Relaxed surfaces of FeSbSe (P21/c)

Miller indices refer to the conventional cell with roughly a = 6.2 Å, b = 6.1 Å, c = 6.2 Å, beta = 113.0°. A slab's termination, or an adsorbate's site, needn't be the most stable one. Unless it was free, the lattice is the bulk crystal's, which may come from another functional.

A (010) slab with H added as an adsorbate (Fe8HSb8Se8, net moment 1 μB), relaxed in r2SCAN with the first 16 atoms held:
25
Lattice="6.2047 0 0 -2.4604 5.7023 0 0 0 25.1117" pbc="T T F"
Se 3.221 1.926 5.848
Sb -1.455 5.057 5.816
Fe 2.672 3.913 6.817
Fe 1.189 1.713 6.91
Sb 5.051 0.698 7.483
Se 0.51 3.837 7.523
Se 1.788 0.968 8.956
Sb 3.796 3.551 8.963
Fe -0.166 4.557 9.73
Fe 3.92 1.143 9.829
Sb -0.033 2.142 10.624
Se 1.975 4.709 10.618
Se 3.205 1.858 11.994
Sb -1.263 4.993 11.987
Fe 2.69 3.994 12.783
Fe 1.064 1.706 12.882
Sb 5.032 0.715 13.628
Se 0.547 3.836 13.65
Se 1.579 1.017 15.195
Sb 3.727 3.555 15.166
Fe 3.816 1.073 15.914
Fe -0.194 4.528 15.853
Se 1.938 4.724 16.868
Sb -0.329 2.231 16.967
H -0.83 4.838 17.2

A (010) slab with H added as an adsorbate (Fe8HSb8Se8, net moment 1 μB), relaxed in r2SCAN with the first 16 atoms held:
25
Lattice="6.2047 0 0 -2.4604 5.7023 0 0 0 25.1117" pbc="T T F"
Se 3.221 1.926 5.848
Sb -1.455 5.057 5.816
Fe 2.672 3.913 6.817
Fe 1.189 1.713 6.91
Sb 5.051 0.698 7.483
Se 0.51 3.837 7.523
Se 1.788 0.968 8.956
Sb 3.796 3.551 8.963
Fe -0.166 4.557 9.73
Fe 3.92 1.143 9.829
Sb -0.033 2.142 10.624
Se 1.975 4.709 10.618
Se 3.205 1.858 11.994
Sb -1.263 4.993 11.987
Fe 2.69 3.994 12.783
Fe 1.064 1.706 12.882
Se 0.539 3.817 13.622
Sb 5.019 0.721 13.665
Se 1.702 1.058 15.17
Sb 3.68 3.583 15.152
Fe 3.891 1.104 15.913
Fe -0.095 4.583 15.861
Sb -0.3 2.237 16.832
Se 1.974 4.821 16.971
H 0.528 1.791 18.269

A (010) slab with H added as an adsorbate (Fe8HSb8Se8, net moment 1 μB), relaxed in r2SCAN with the first 16 atoms held:
25
Lattice="6.2047 0 0 -2.4604 5.7023 0 0 0 25.1117" pbc="T T F"
Se 3.221 1.926 5.848
Sb -1.455 5.057 5.816
Fe 2.672 3.913 6.817
Fe 1.189 1.713 6.91
Sb 5.051 0.698 7.483
Se 0.51 3.837 7.523
Se 1.788 0.968 8.956
Sb 3.796 3.551 8.963
Fe -0.166 4.557 9.73
Fe 3.92 1.143 9.829
Sb -0.033 2.142 10.624
Se 1.975 4.709 10.618
Se 3.205 1.858 11.994
Sb -1.263 4.993 11.987
Fe 2.69 3.994 12.783
Fe 1.064 1.706 12.882
Sb 5.078 0.663 13.61
Se 0.524 3.818 13.644
H 3.973 2.027 14.518
Se 1.636 1.169 15.221
Sb 3.724 3.805 15.422
Fe 3.899 1.236 15.825
Fe -0.087 4.713 15.856
Sb -0.323 2.34 17.001
Se 1.936 5.001 17.069

A (010) slab with H added as an adsorbate (Fe8HSb8Se8, net moment 1 μB), relaxed in r2SCAN with the first 16 atoms held:
25
Lattice="6.2047 0 0 -2.4604 5.7023 0 0 0 25.1117" pbc="T T F"
Se 3.221 1.926 5.848
Sb -1.455 5.057 5.816
Fe 2.672 3.913 6.817
Fe 1.189 1.713 6.91
Sb 5.051 0.698 7.483
Se 0.51 3.837 7.523
Se 1.788 0.968 8.956
Sb 3.796 3.551 8.963
Fe -0.166 4.557 9.73
Fe 3.92 1.143 9.829
Sb -0.033 2.142 10.624
Se 1.975 4.709 10.618
Se 3.205 1.858 11.994
Sb -1.263 4.993 11.987
Fe 2.69 3.994 12.783
Fe 1.064 1.706 12.882
Sb 5.029 0.746 13.688
Se 0.531 3.8 13.65
Sb 3.724 3.549 15.119
Se 1.63 0.982 15.186
Fe -0.127 4.554 15.937
Fe 3.807 1.121 15.966
H 0.232 2.895 16.551
Se 2.073 4.846 16.88
Sb 4.989 2.788 17.633

A (010) slab with H added as an adsorbate (Fe8HSb8Se8, net moment 0.3 μB), relaxed in r2SCAN with the first 16 atoms held:
25
Lattice="6.2047 0 0 -2.4604 5.7023 0 0 0 25.1117" pbc="T T F"
Se 3.221 1.926 5.848
Sb -1.455 5.057 5.816
Fe 2.672 3.913 6.817
Fe 1.189 1.713 6.91
Sb 5.051 0.698 7.483
Se 0.51 3.837 7.523
Se 1.788 0.968 8.956
Sb 3.796 3.551 8.963
Fe -0.166 4.557 9.73
Fe 3.92 1.143 9.829
Sb -0.033 2.142 10.624
Se 1.975 4.709 10.618
Se 3.205 1.858 11.994
Sb -1.263 4.993 11.987
Fe 2.69 3.994 12.783
Fe 1.064 1.706 12.882
Sb 5.04 0.734 13.664
Se 0.524 3.803 13.651
Se 1.688 1.034 15.07
Sb 3.566 3.74 15.328
Fe 3.93 1.207 15.942
Fe -0.154 4.52 15.873
Sb -0.096 2.153 16.896
Se 0.809 5.577 17.869
H 2.064 0.692 18.174
